Crystal record: Y10PN (P2/m)

This crystal was derived from Y5N (R-3m; itself a constructed crystal) by replacing 50% of the N by P in an ordered pattern.

The DFT code relaxed the cell in PBEsol, with the DFT code's soft PAW datasets, plane waves to 420 eV, Gaussian smearing of 0.1 eV. A copy was also relaxed with the hybrid HSE06, the machine-learned potential PET-MAD-S 1.6 and r2SCAN.

Computing times, on virtual CPUs of a shared AMD EPYC server
Method | k-points | One run
PBEsol | 10×6×2 | 85 s on 1 CPU
r2SCAN | 10×6×2 | 2 min on 1 CPU
HSE06 | 10×6×2 | 2 min on 8 CPUs
PET-MAD-S 1.6 | n/a | under 1 s on 1 CPU
One run is the wall time to compute the 12-atom cell from scratch, at fixed geometry with those k-points, plus any analysis of its bands, orbitals and charges, which differs between methods.

The formation energy's elemental references include orthorhombic P. HSE06 tends to make a metal's bands too wide and its moments too large, so a GGA is often nearer to measurement. The density of states is a broadened average over interpolated bands, and can be 20% or more from the value at the Fermi level itself.

Monoclinic, P2/m (No. 10), with a = 6.288 Å, b = 3.574 Å, c = 14.924 Å, β = 98.3°
P 1f (0, 1/2, 1/2)
N 1g (1/2, 0, 1/2)
Y 1a (0, 0, 0), 1e (1/2, 1/2, 0), 2m (0.230, 0, 0.6021), 2n (0.325, 1/2, 0.4063), 2n (0.104, 1/2, 0.8071), 2m (0.395, 0, 0.1901)

Property | PBEsol | HSE06 | PET-MAD-S 1.6 | r2SCAN
Formation energy (eV/atom) | −0.509 | −0.527 | −0.529 | −0.547
Volume per atom (Å³) | 27.66 | 29.33 | 29.50 | 29.26
Bulk modulus (GPa) | 49 | n/a | 44 | 47
Density of states within 0.4 eV of E_F (states/eV per atom) | 1.19 | 0.97 | n/a | 1.18
Shear modulus (GPa) | 25 | n/a | 23 | 24
Debye temperature from elasticity (K) | 256 | n/a | 244 | 250

It has no band gap in PBEsol, and the states at the Fermi level are mainly Y d. It has none in HSE06 either.

At 0 K, PBEsol finds no imaginary vibration at the zone centre. Its PBEsol energy of mixing from Y5N and Y5P in the R-3m structure is +23 meV/atom.